Relaxed structures from a DFT study of one Sn atom on free-standing monolayer h-BN with a 21.8° tilt boundary of pentagons and heptagons, with N-N bonds

They can include metastable forms and reference structures, such as a clean host or a free molecule. Learned potentials proposed many of the starting structures, and made any amorphous part.

A slab (48 B, 48 N and 1 Sn atoms), relaxed in r2SCAN+rVV10:
97
Lattice="13.253 0 0 0 19.338 0 0 0 14" pbc="T T F"
N 2.927 19.333 5.429
B 3.791 1.106 5.525
B 10.422 18.217 5.547
N 9.563 19.332 5.479
N 5.165 0.713 5.58
B 3.792 18.23 5.583
N 5.164 18.622 5.617
B 10.403 1.084 5.749
N 3.3 2.401 5.729
N 9.93 16.918 5.7
N 11.795 18.608 5.655
B 1.535 19.332 5.695
B 8.158 19.329 5.701
N 0.966 1.363 5.813
B 6.18 1.68 5.828
N 3.302 16.944 5.831
B 6.183 17.649 5.828
N 7.595 17.964 5.808
N 11.784 0.678 5.905
N 7.589 1.352 5.869
B 12.823 1.684 5.931
N 9.924 2.378 5.918
B 1.877 2.529 5.893
B 8.504 16.8 5.88
B 12.817 17.635 5.873
N 0.968 17.972 5.879
B 8.494 2.511 5.998
N 5.688 3.059 6.01
B 4.276 3.408 6.024
B 10.905 15.915 6.013
N 5.69 16.275 6.035
N 12.32 16.26 6.008
B 1.878 16.813 5.975
N 12.316 3.052 6.086
B 4.278 15.931 6.09
B 10.901 3.395 6.15
N 1.407 3.858 6.195
N 8.028 3.851 6.244
N 1.408 15.478 6.247
N 8.035 15.469 6.179
B 6.617 4.132 6.275
B 13.25 4.134 6.291
N 10.424 14.603 6.347
B 6.623 15.199 6.266
B 13.251 15.192 6.277
N 3.795 4.723 6.354
N 10.421 4.715 6.429
B 2.36 4.925 6.434
B 8.988 14.403 6.424
N 3.797 14.616 6.414
B 8.983 4.916 6.49
B 2.362 14.412 6.486
N 6.15 5.473 6.561
N 12.779 5.472 6.58
B 4.745 5.785 6.614
B 11.375 13.543 6.614
B 4.748 13.551 6.646
N 6.154 13.86 6.568
N 12.781 13.853 6.564
B 11.373 5.781 6.656
N 1.881 6.229 6.8
N 8.505 6.226 6.83
N 1.882 13.104 6.833
N 8.509 13.1 6.794
B 0.461 6.527 6.858
B 7.084 6.525 6.864
N 4.282 7.121 6.923
N 4.284 12.214 6.949
N 10.91 12.209 6.926
B 0.461 12.803 6.869
B 7.088 12.805 6.851
N 10.909 7.118 6.952
B 9.481 7.248 7.119
B 2.856 7.251 7.094
B 5.192 8.261 7.121
B 11.819 8.26 7.133
B 5.193 11.071 7.128
B 11.82 11.069 7.126
B 2.857 12.082 7.12
B 9.482 12.08 7.092
N 6.601 7.876 7.161
N 13.23 7.876 7.161
N 6.603 11.455 7.154
N 13.23 11.454 7.169
N 4.644 9.666 7.261
N 11.27 9.665 7.265
N 2.372 8.488 7.547
B 0.974 8.835 7.49
B 7.598 8.836 7.49
B 3.204 9.665 7.495
B 9.829 9.666 7.494
B 0.974 10.494 7.497
B 7.599 10.496 7.484
N 8.998 10.843 7.544
N 8.996 8.49 7.555
N 2.372 10.84 7.559
Sn 11.681 0.577 8.571

A slab (48 B, 48 N and 1 Sn atoms), relaxed in r2SCAN+rVV10:
97
Lattice="13.253 0 0 0 19.338 0 0 0 14" pbc="T T F"
N 2.924 19.331 5.427
N 9.554 19.331 5.438
B 3.79 18.219 5.539
N 5.16 0.705 5.629
N 11.795 0.706 5.597
B 3.789 1.096 5.593
B 10.417 1.101 5.555
B 10.417 18.226 5.585
N 5.162 18.613 5.596
N 11.791 18.616 5.628
B 1.545 19.302 5.745
B 8.16 19.331 5.704
N 9.926 2.389 5.797
N 3.299 16.928 5.764
N 9.925 16.939 5.824
B 6.18 17.646 5.84
N 0.965 17.953 5.843
N 7.591 1.353 5.861
B 6.18 1.672 5.866
B 12.79 1.67 5.91
N 3.299 2.38 5.855
B 1.876 16.794 5.925
B 12.805 17.643 5.856
N 7.589 17.97 5.863
N 0.964 1.332 6.003
B 1.886 2.515 6.049
B 8.5 2.513 5.957
N 5.687 16.269 6.03
B 8.499 16.811 5.964
N 5.686 3.046 6.078
N 12.312 3.051 6.067
B 4.276 3.391 6.128
B 10.898 3.398 6.088
B 4.275 15.92 6.054
B 10.899 15.927 6.095
N 12.312 16.27 6.054
N 1.404 15.465 6.214
N 8.03 15.475 6.243
N 1.403 3.846 6.29
N 8.031 3.845 6.253
B 6.619 4.12 6.323
B 13.243 4.123 6.333
B 6.618 15.197 6.289
B 13.244 15.194 6.29
N 10.419 4.711 6.419
N 3.793 14.606 6.382
N 10.419 14.611 6.416
N 3.793 4.704 6.457
B 2.359 4.912 6.527
B 8.983 4.912 6.494
B 2.358 14.401 6.456
B 8.983 14.409 6.484
N 6.15 5.46 6.621
N 12.776 5.463 6.616
B 4.744 13.544 6.637
N 6.149 13.856 6.58
N 12.776 13.855 6.586
B 4.745 5.77 6.691
B 11.369 5.774 6.671
B 11.37 13.547 6.656
N 1.878 13.096 6.818
N 8.504 13.101 6.835
N 1.878 6.219 6.869
N 8.505 6.219 6.852
B 0.457 6.517 6.909
B 7.084 6.516 6.901
N 4.28 12.207 6.945
B 0.457 12.801 6.871
B 7.083 12.803 6.876
N 4.28 7.109 6.986
N 10.906 7.112 6.971
N 10.906 12.209 6.958
B 9.479 7.243 7.137
B 5.19 11.066 7.141
B 11.816 11.067 7.145
B 2.853 12.076 7.112
B 9.478 12.079 7.124
B 2.853 7.243 7.153
N 6.6 7.869 7.193
N 13.226 7.869 7.198
B 5.19 8.254 7.161
B 11.816 8.255 7.157
N 6.599 11.452 7.176
N 13.226 11.451 7.174
N 4.641 9.661 7.285
N 11.267 9.661 7.285
B 0.97 8.832 7.518
B 7.596 8.832 7.511
B 3.2 9.662 7.515
B 9.826 9.662 7.512
B 0.97 10.492 7.504
B 7.595 10.491 7.504
N 2.368 8.487 7.583
N 8.994 8.486 7.573
N 2.368 10.838 7.562
N 8.994 10.837 7.564
Sn 0.959 0.974 8.573

A slab (48 B, 48 N and 1 Sn atoms), relaxed in r2SCAN+rVV10:
97
Lattice="13.253 0 0 0 19.338 0 0 0 14" pbc="T T F"
N 2.915 0.009 5.429
N 9.545 0.008 5.439
B 3.782 1.12 5.544
N 5.154 0.726 5.599
N 11.782 0.723 5.631
B 10.408 1.113 5.591
B 3.78 18.244 5.591
B 10.408 18.238 5.551
N 5.152 18.635 5.627
N 11.786 18.633 5.594
B 1.536 0.037 5.746
B 8.151 0.008 5.705
N 0.956 1.385 5.848
B 6.171 1.693 5.847
N 3.29 2.41 5.773
N 9.916 2.399 5.835
N 9.917 16.95 5.788
N 3.29 16.958 5.847
N 7.581 1.368 5.869
B 12.796 1.695 5.863
B 1.867 2.544 5.934
B 8.491 16.825 5.949
B 6.171 17.666 5.861
B 12.781 17.668 5.905
N 7.581 17.985 5.857
B 8.49 2.527 5.974
N 5.678 3.069 6.041
B 1.877 16.823 6.042
N 0.955 18.006 5.999
N 12.303 3.068 6.065
B 4.266 3.417 6.065
B 10.89 3.411 6.108
B 4.267 15.946 6.119
B 10.889 15.94 6.078
N 5.677 16.292 6.069
N 12.303 16.286 6.058
N 1.395 3.873 6.226
N 8.022 15.492 6.243
N 8.021 3.862 6.255
B 6.609 4.141 6.301
B 13.235 4.143 6.302
B 6.61 15.217 6.313
B 13.234 15.215 6.324
N 1.394 15.492 6.281
N 3.784 4.732 6.396
N 10.41 4.726 6.43
N 3.784 14.633 6.447
N 10.41 14.626 6.408
B 2.349 4.936 6.469
B 8.974 4.928 6.498
B 2.35 14.425 6.517
B 8.974 14.425 6.483
N 6.14 5.482 6.593
N 12.767 5.482 6.599
N 6.141 13.878 6.61
N 12.767 13.875 6.607
B 4.735 5.794 6.65
B 11.361 5.791 6.668
B 4.736 13.567 6.682
B 11.36 13.564 6.662
N 1.869 6.241 6.831
N 8.495 6.237 6.847
N 8.496 13.119 6.842
B 0.448 6.537 6.883
B 7.074 6.535 6.888
B 0.448 12.821 6.901
B 7.075 12.822 6.892
N 1.869 13.118 6.86
N 4.271 7.131 6.956
N 10.897 7.129 6.968
N 4.271 12.229 6.979
N 10.897 12.226 6.964
B 2.844 7.262 7.123
B 9.469 7.26 7.134
B 5.181 8.272 7.148
B 2.844 12.096 7.146
B 9.47 12.096 7.13
N 6.59 7.887 7.184
N 13.217 7.888 7.182
B 11.807 8.272 7.152
B 5.181 11.085 7.157
B 11.807 11.084 7.153
N 6.591 11.47 7.187
N 13.217 11.469 7.193
N 4.632 9.678 7.287
N 11.258 9.678 7.286
B 0.961 8.848 7.509
B 7.586 8.848 7.509
B 3.191 9.677 7.517
B 9.817 9.678 7.513
B 0.96 10.507 7.516
B 7.587 10.508 7.509
N 2.359 8.501 7.568
N 8.985 8.502 7.571
N 2.359 10.853 7.58
N 8.985 10.854 7.569
Sn 0.947 18.354 8.571

A slab (48 B, 48 N and 1 Sn atoms), relaxed in r2SCAN+rVV10:
97
Lattice="13.253 0 0 0 19.338 0 0 0 14" pbc="T T F"
Sn 12.146 18.254 4.668
B 10.417 18.214 7.195
N 11.826 18.615 7.17
N 2.942 19.333 7.201
N 9.563 19.331 7.164
B 3.805 1.107 7.286
B 10.426 1.091 7.348
N 5.178 0.714 7.351
N 11.803 0.705 7.366
B 3.804 18.234 7.38
N 5.176 18.625 7.41
B 1.548 0.004 7.457
N 3.314 2.401 7.487
N 9.941 16.939 7.516
B 8.171 19.332 7.455
N 0.98 1.365 7.575
N 7.603 1.352 7.633
B 6.194 1.681 7.593
B 12.826 1.679 7.586
N 9.94 2.369 7.629
B 1.889 2.528 7.649
B 12.835 17.64 7.582
B 6.194 17.659 7.64
N 7.606 17.974 7.616
B 8.512 2.508 7.743
B 8.514 16.816 7.707
N 3.311 16.957 7.662
N 0.975 17.988 7.679
N 12.327 3.046 7.811
N 5.702 3.059 7.768
B 4.289 3.409 7.776
B 10.913 15.937 7.84
N 12.327 16.288 7.834
B 1.887 16.829 7.799
B 10.915 3.388 7.869
N 1.418 3.859 7.939
B 4.288 15.947 7.926
N 5.7 16.289 7.869
N 8.044 3.846 8.002
B 0.007 4.128 8.028
B 6.632 4.13 8.029
N 8.047 15.491 8.029
N 3.808 4.725 8.1
B 0.007 15.215 8.114
B 6.633 15.216 8.106
N 1.416 15.497 8.082
N 10.434 4.708 8.174
B 2.372 4.927 8.173
B 8.998 4.913 8.236
N 10.435 14.631 8.197
N 6.164 5.473 8.31
N 12.79 5.468 8.321
B 2.371 14.429 8.317
B 8.998 14.424 8.268
N 3.807 14.632 8.251
B 4.759 5.786 8.358
B 11.385 5.777 8.396
B 11.385 13.565 8.447
N 6.165 13.876 8.403
N 12.79 13.877 8.402
N 1.893 6.232 8.533
B 4.759 13.565 8.473
N 8.519 6.225 8.57
B 0.471 6.527 8.592
B 7.098 6.526 8.606
N 8.52 13.117 8.624
N 4.295 7.123 8.664
N 10.921 7.117 8.69
N 10.921 12.224 8.736
B 0.471 12.819 8.685
B 7.099 12.818 8.671
N 1.891 13.119 8.654
B 2.867 7.253 8.826
N 4.295 12.224 8.757
B 9.493 7.249 8.853
N 6.614 7.877 8.904
N 13.24 7.877 8.895
B 5.204 8.263 8.869
B 11.83 8.261 8.874
B 5.205 11.078 8.916
B 11.831 11.078 8.91
B 2.867 12.091 8.921
B 9.494 12.09 8.898
N 4.656 9.669 9.024
N 11.282 9.668 9.022
N 6.615 11.463 8.95
N 13.24 11.463 8.958
B 0.984 8.836 9.226
B 7.61 8.837 9.233
B 3.214 9.665 9.249
B 9.841 9.667 9.247
N 2.382 8.49 9.279
N 9.009 8.491 9.289
B 0.984 10.495 9.261
B 7.611 10.496 9.255
N 2.382 10.84 9.332
N 9.01 10.842 9.32

A slab (48 B, 48 N and 1 Sn atoms), relaxed in r2SCAN+rVV10:
97
Lattice="13.253 0 0 0 19.338 0 0 0 14" pbc="T T F"
Sn 2.644 0.021 4.617
N 2.913 19.334 7.123
B 3.788 1.11 7.344
B 3.789 18.214 7.31
N 9.544 19.333 7.252
N 5.151 0.706 7.436
N 11.78 0.707 7.439
B 10.407 1.099 7.395
B 10.407 18.225 7.369
N 5.151 18.617 7.414
N 11.78 18.617 7.422
B 1.506 19.33 7.464
B 8.15 19.33 7.517
N 9.915 2.384 7.647
N 3.289 16.94 7.586
N 9.915 16.935 7.594
B 6.172 17.647 7.649
B 12.797 17.648 7.647
N 0.956 1.347 7.692
N 7.58 1.35 7.694
B 6.172 1.671 7.689
B 12.797 1.67 7.685
N 3.289 2.375 7.659
B 1.863 16.809 7.739
B 8.49 16.809 7.748
N 0.957 17.971 7.657
N 7.58 17.97 7.664
B 1.863 2.506 7.804
B 8.49 2.509 7.797
N 5.676 16.273 7.841
N 12.304 16.272 7.838
N 5.676 3.041 7.908
N 12.304 3.044 7.898
B 10.891 3.391 7.929
B 4.265 15.928 7.873
B 10.891 15.926 7.869
B 4.264 3.385 7.95
N 1.395 15.478 8.028
N 8.02 15.475 8.031
N 1.395 3.835 8.107
N 8.02 3.841 8.093
B 6.609 15.198 8.089
B 13.235 15.199 8.082
B 6.609 4.116 8.156
B 13.235 4.115 8.154
N 3.783 14.615 8.201
N 10.41 14.61 8.195
N 3.783 4.697 8.284
N 10.41 4.705 8.258
B 2.347 4.902 8.348
B 8.974 4.907 8.329
B 2.348 14.41 8.265
B 8.974 14.408 8.267
N 12.767 5.456 8.443
B 4.734 13.549 8.443
B 11.361 13.547 8.437
N 6.139 13.859 8.382
N 12.767 13.858 8.373
N 6.139 5.455 8.451
B 4.734 5.765 8.516
B 11.361 5.769 8.498
N 1.869 13.102 8.614
N 8.495 13.101 8.621
N 1.868 6.211 8.693
N 8.495 6.216 8.68
B 0.447 6.512 8.726
B 7.074 6.513 8.726
N 4.271 12.21 8.744
N 10.897 12.209 8.742
B 0.447 12.803 8.659
B 7.074 12.804 8.669
N 4.27 7.106 8.805
N 10.897 7.109 8.79
B 5.18 11.068 8.938
B 11.806 11.067 8.933
B 2.843 12.079 8.904
B 9.469 12.079 8.909
B 2.842 7.239 8.966
B 9.47 7.242 8.955
N 6.59 7.867 9.008
N 13.216 7.867 9.005
B 5.18 8.252 8.971
B 11.807 8.253 8.963
N 6.59 11.453 8.97
N 13.216 11.452 8.96
N 4.631 9.661 9.085
N 11.258 9.662 9.081
B 0.959 8.834 9.314
B 7.587 8.834 9.316
B 3.19 9.663 9.308
B 9.817 9.663 9.309
B 0.959 10.493 9.289
B 7.586 10.493 9.297
N 2.357 10.839 9.345
N 2.358 8.488 9.383
N 8.985 8.488 9.38
N 8.985 10.839 9.353

A slab (48 B, 48 N and 1 Sn atoms), relaxed in r2SCAN+rVV10:
97
Lattice="13.253 0 0 0 19.338 0 0 0 14" pbc="T T F"
Sn 12.144 18.324 4.663
N 2.939 0.014 7.207
N 9.561 0.012 7.187
B 10.416 18.232 7.189
N 11.824 18.635 7.173
B 3.803 1.123 7.321
N 5.176 0.729 7.377
N 11.801 0.719 7.406
B 10.424 1.105 7.4
B 3.801 18.249 7.36
N 5.174 18.639 7.402
B 1.546 0.018 7.468
B 8.169 0.007 7.474
N 9.939 16.95 7.481
N 0.978 1.376 7.618
B 6.192 1.691 7.641
B 12.824 1.689 7.64
N 3.312 2.413 7.553
N 3.309 16.965 7.617
B 6.192 17.669 7.617
B 12.833 17.651 7.565
N 7.603 17.985 7.602
N 7.601 1.362 7.68
N 9.938 2.377 7.709
B 1.887 2.537 7.713
B 8.512 16.826 7.673
N 0.973 17.998 7.664
B 8.51 2.515 7.815
N 5.699 3.067 7.84
B 10.911 15.945 7.796
N 5.698 16.296 7.823
N 12.325 16.296 7.796
B 1.886 16.837 7.762
N 12.325 3.052 7.891
B 4.287 3.417 7.853
B 4.285 15.953 7.875
B 10.913 3.394 7.956
N 1.417 3.865 8.022
N 1.414 15.503 8.034
N 8.044 15.496 7.978
N 8.042 3.851 8.088
B 0.005 4.133 8.113
B 6.63 4.135 8.111
N 10.433 14.636 8.144
B 0.005 15.222 8.068
B 6.631 15.222 8.055
N 3.806 4.73 8.187
B 8.996 14.43 8.214
N 3.804 14.637 8.196
N 10.432 4.712 8.268
B 2.37 4.932 8.26
B 8.996 4.917 8.327
B 2.369 14.435 8.265
N 6.162 5.478 8.394
N 12.788 5.473 8.409
B 4.757 5.792 8.439
B 4.756 13.572 8.424
B 11.383 13.571 8.402
N 6.162 13.882 8.351
N 12.788 13.883 8.356
B 11.383 5.782 8.482
N 1.891 6.238 8.618
B 0.469 12.827 8.646
B 7.096 12.825 8.627
N 1.889 13.126 8.607
N 8.518 13.123 8.573
N 8.517 6.231 8.656
B 0.47 6.533 8.672
B 7.096 6.533 8.684
N 4.293 7.132 8.734
N 4.292 12.233 8.723
N 10.92 12.233 8.702
N 10.919 7.125 8.763
B 2.865 7.263 8.897
B 9.491 7.259 8.925
B 5.203 8.275 8.917
B 11.829 8.273 8.924
B 5.202 11.089 8.902
B 11.829 11.09 8.898
N 6.612 11.474 8.925
N 13.238 11.475 8.938
B 2.865 12.102 8.888
B 9.492 12.101 8.862
N 6.612 7.888 8.962
N 13.238 7.888 8.955
N 4.654 9.683 9.041
N 11.28 9.682 9.04
B 7.609 10.514 9.249
N 2.38 8.508 9.328
N 9.007 8.509 9.337
B 0.982 8.853 9.265
B 7.608 8.854 9.27
B 3.212 9.683 9.267
B 9.839 9.684 9.264
B 0.981 10.513 9.259
N 2.38 10.858 9.32
N 9.007 10.86 9.303

A slab (48 B, 48 N and 1 Sn atoms), relaxed in r2SCAN+rVV10:
97
Lattice="13.253 0 0 0 19.338 0 0 0 14" pbc="T T F"
N 2.38 10.843 4.844
N 8.985 10.841 4.831
N 2.38 8.49 4.871
N 8.985 8.492 4.855
B 0.981 8.837 4.893
B 7.589 8.836 4.936
B 3.21 9.667 4.926
B 9.82 9.667 4.882
B 0.981 10.497 4.875
B 7.589 10.498 4.92
N 11.268 9.668 5.063
N 13.23 11.469 5.133
B 9.474 7.229 5.219
N 6.598 7.863 5.243
N 13.23 7.87 5.169
B 11.816 8.25 5.183
N 4.649 9.668 5.157
B 11.816 11.089 5.157
N 6.598 11.475 5.212
B 2.86 12.1 5.25
B 9.473 12.11 5.177
N 10.906 7.094 5.338
B 2.86 7.239 5.295
B 5.192 8.254 5.289
B 5.193 11.085 5.264
N 10.906 12.247 5.294
B 0.462 6.513 5.447
N 4.285 12.235 5.431
B 0.462 12.829 5.392
B 7.082 12.841 5.448
N 8.501 13.147 5.432
N 1.884 6.209 5.547
N 8.501 6.195 5.486
B 7.082 6.5 5.497
N 4.285 7.106 5.475
N 1.884 13.134 5.487
B 11.367 13.6 5.543
B 11.367 5.743 5.601
N 12.779 13.894 5.601
N 12.779 5.451 5.665
B 4.75 13.58 5.715
N 6.155 13.902 5.745
B 8.978 14.468 5.743
N 10.412 4.67 5.832
B 8.979 4.875 5.8
N 6.155 5.441 5.8
B 4.75 5.763 5.77
N 10.412 14.674 5.771
B 2.361 4.907 5.944
B 2.361 14.437 5.881
B 13.248 4.131 6.02
N 3.797 4.702 6.038
N 3.797 14.642 5.975
B 6.627 15.249 6.03
B 13.247 15.213 5.957
N 8.04 15.541 6.02
N 8.04 3.802 6.073
B 6.627 4.093 6.084
B 10.887 3.373 6.234
N 1.401 3.85 6.212
N 1.401 15.494 6.15
B 10.887 15.969 6.178
N 12.307 16.251 6.227
N 12.307 3.092 6.283
B 4.277 15.953 6.338
B 8.524 2.477 6.421
N 5.695 3.032 6.398
B 4.277 3.389 6.393
N 5.695 16.309 6.351
B 8.524 16.863 6.381
N 9.944 17.002 6.542
N 7.624 1.331 6.633
B 6.2 1.656 6.629
N 9.944 2.337 6.585
B 1.854 2.536 6.621
B 1.854 16.804 6.573
B 6.2 17.681 6.602
N 7.624 18.004 6.612
N 3.288 2.4 6.734
N 3.287 16.939 6.685
N 5.157 0.713 6.885
B 3.778 1.104 6.949
N 0.901 1.404 6.894
N 0.901 17.931 6.865
B 3.778 18.229 6.925
N 5.157 18.622 6.871
B 8.249 19.335 6.876
B 12.747 1.905 6.993
B 12.747 17.428 6.956
B 1.474 19.335 6.965
N 2.902 19.335 7.073
B 10.45 1.205 7.314
B 10.45 18.121 7.289
N 9.631 19.331 7.362
N 11.785 1.302 7.838
N 11.786 18.015 7.811
Sn 12.618 19.314 9.169

A slab (48 B, 48 N and 1 Sn atoms), relaxed in r2SCAN+rVV10:
97
Lattice="13.253 0 0 0 19.338 0 0 0 14" pbc="T T F"
Sn 12.622 0.021 4.833
N 11.786 1.322 6.186
N 11.786 18.035 6.164
N 9.631 0.006 6.637
B 10.45 1.217 6.707
B 10.45 18.133 6.687
N 2.902 0.003 6.932
B 1.474 0.003 7.037
B 12.747 1.911 7.04
B 12.747 17.433 7.009
B 8.249 0.003 7.124
N 5.157 0.716 7.131
B 3.778 1.109 7.075
N 0.901 1.408 7.132
N 0.901 17.934 7.109
B 3.778 18.234 7.059
N 5.157 18.626 7.123
N 3.287 2.4 7.31
N 3.288 16.939 7.274
N 7.624 1.334 7.387
B 6.2 1.657 7.398
B 1.854 2.535 7.422
B 1.854 16.803 7.383
N 9.944 17.001 7.416
B 6.2 17.682 7.373
N 7.624 18.006 7.367
N 9.944 2.337 7.453
B 8.524 2.475 7.616
N 5.695 3.029 7.647
B 4.277 15.949 7.611
N 5.695 16.306 7.605
B 8.524 16.861 7.58
B 4.277 3.386 7.658
N 12.307 16.245 7.72
N 12.307 3.089 7.767
B 10.888 3.369 7.817
N 1.401 3.845 7.845
N 1.401 15.488 7.792
B 10.887 15.965 7.768
B 6.627 15.244 7.918
N 8.04 15.536 7.929
N 8.04 3.797 7.978
B 6.627 4.089 7.967
B 13.248 4.126 8.038
N 3.797 4.696 8.02
N 3.797 14.636 7.965
B 13.247 15.207 7.983
B 2.361 4.902 8.115
B 2.361 14.431 8.058
N 10.412 4.665 8.226
B 4.75 13.575 8.231
N 6.155 13.896 8.202
B 8.979 14.463 8.203
N 10.412 14.668 8.171
B 8.979 4.87 8.255
N 6.155 5.436 8.253
B 4.75 5.758 8.282
N 12.778 13.887 8.339
N 12.779 5.445 8.394
B 11.367 13.595 8.403
B 11.367 5.738 8.454
N 1.884 6.204 8.509
N 4.285 12.231 8.526
B 7.082 12.837 8.506
N 1.884 13.129 8.456
N 8.501 13.143 8.518
N 8.501 6.191 8.567
B 0.462 6.509 8.605
B 7.082 6.497 8.551
N 4.285 7.103 8.567
B 0.462 12.825 8.557
N 10.906 7.091 8.706
B 2.86 7.238 8.747
B 5.193 8.253 8.735
B 5.192 11.084 8.712
B 2.86 12.098 8.707
N 10.906 12.244 8.667
B 9.474 7.228 8.823
N 6.598 7.863 8.788
B 11.816 8.249 8.844
N 4.649 9.669 8.843
B 11.816 11.088 8.821
N 6.598 11.475 8.759
N 13.23 11.469 8.836
B 9.474 12.109 8.785
N 13.23 7.869 8.866
N 11.268 9.67 8.938
B 0.981 8.841 9.124
B 7.589 8.84 9.08
B 3.21 9.671 9.073
B 9.82 9.671 9.12
B 0.981 10.501 9.11
B 7.589 10.502 9.066
N 2.38 10.848 9.132
N 8.984 10.845 9.149
N 2.38 8.495 9.152
N 8.985 8.497 9.168

A slab (48 B and 48 N atoms), relaxed in r2SCAN+rVV10:
96
Lattice="13.253 0 0 0 19.338 0 0 0 14" pbc="T T F"
N 2.929 0.004 5.935
N 9.555 0.004 5.932
B 10.418 18.233 6.05
N 5.165 0.716 6.122
N 11.791 0.716 6.118
B 3.792 1.109 6.078
B 10.418 1.109 6.075
B 3.792 18.233 6.054
N 5.165 18.625 6.106
N 11.791 18.625 6.103
B 1.534 0.001 6.196
B 8.161 0.001 6.195
N 3.3 2.394 6.324
N 9.926 2.395 6.32
N 3.3 16.943 6.275
N 9.926 16.942 6.269
B 6.182 17.655 6.33
B 12.809 17.655 6.327
N 0.965 17.977 6.339
N 7.592 17.977 6.339
N 0.965 1.361 6.365
N 7.592 1.361 6.365
B 6.182 1.682 6.361
B 12.809 1.683 6.359
B 1.874 16.816 6.425
B 8.501 16.816 6.423
B 1.874 2.52 6.471
B 8.501 2.52 6.469
B 10.901 15.932 6.544
N 5.687 16.279 6.519
N 12.314 16.278 6.514
N 5.688 3.056 6.571
N 12.314 3.057 6.567
B 4.275 3.402 6.607
B 10.901 3.403 6.602
B 4.275 15.933 6.55
N 1.404 15.481 6.705
N 8.031 15.481 6.704
N 1.404 3.853 6.764
N 8.031 3.853 6.763
B 6.619 4.129 6.822
B 13.245 4.129 6.819
B 6.619 15.205 6.764
B 13.245 15.204 6.761
N 3.794 4.716 6.938
N 10.42 4.717 6.931
B 2.358 14.415 6.945
B 8.984 14.414 6.941
N 3.794 14.617 6.875
N 10.42 14.616 6.868
B 2.358 4.918 7.007
B 8.984 4.919 7.004
N 6.15 5.469 7.117
N 12.777 5.47 7.113
B 4.745 13.554 7.122
B 11.371 13.553 7.117
N 6.15 13.864 7.058
N 12.777 13.863 7.054
B 4.745 5.78 7.179
B 11.371 5.781 7.174
B 0.457 12.81 7.347
B 7.084 12.811 7.348
N 1.878 13.108 7.3
N 8.505 13.108 7.299
N 1.879 6.226 7.358
N 8.505 6.227 7.357
B 0.457 6.525 7.399
B 7.084 6.525 7.401
N 4.281 12.217 7.429
N 10.907 12.217 7.425
N 4.281 7.119 7.474
N 10.907 7.12 7.47
B 2.853 7.251 7.639
B 9.48 7.252 7.637
B 5.191 8.263 7.65
B 11.817 8.264 7.647
B 5.19 11.076 7.623
B 11.817 11.076 7.621
B 2.853 12.087 7.594
B 9.479 12.087 7.592
N 6.6 7.878 7.688
N 13.227 7.878 7.686
N 6.6 11.461 7.654
N 13.227 11.461 7.652
N 4.641 9.671 7.77
N 11.268 9.671 7.768
B 0.97 8.843 8.001
B 7.597 8.843 8.003
B 3.2 9.672 7.998
B 9.827 9.672 7.997
B 0.97 10.502 7.984
B 7.597 10.502 7.985
N 2.368 10.849 8.042
N 8.995 10.849 8.042
N 2.368 8.497 8.068
N 8.995 8.497 8.068
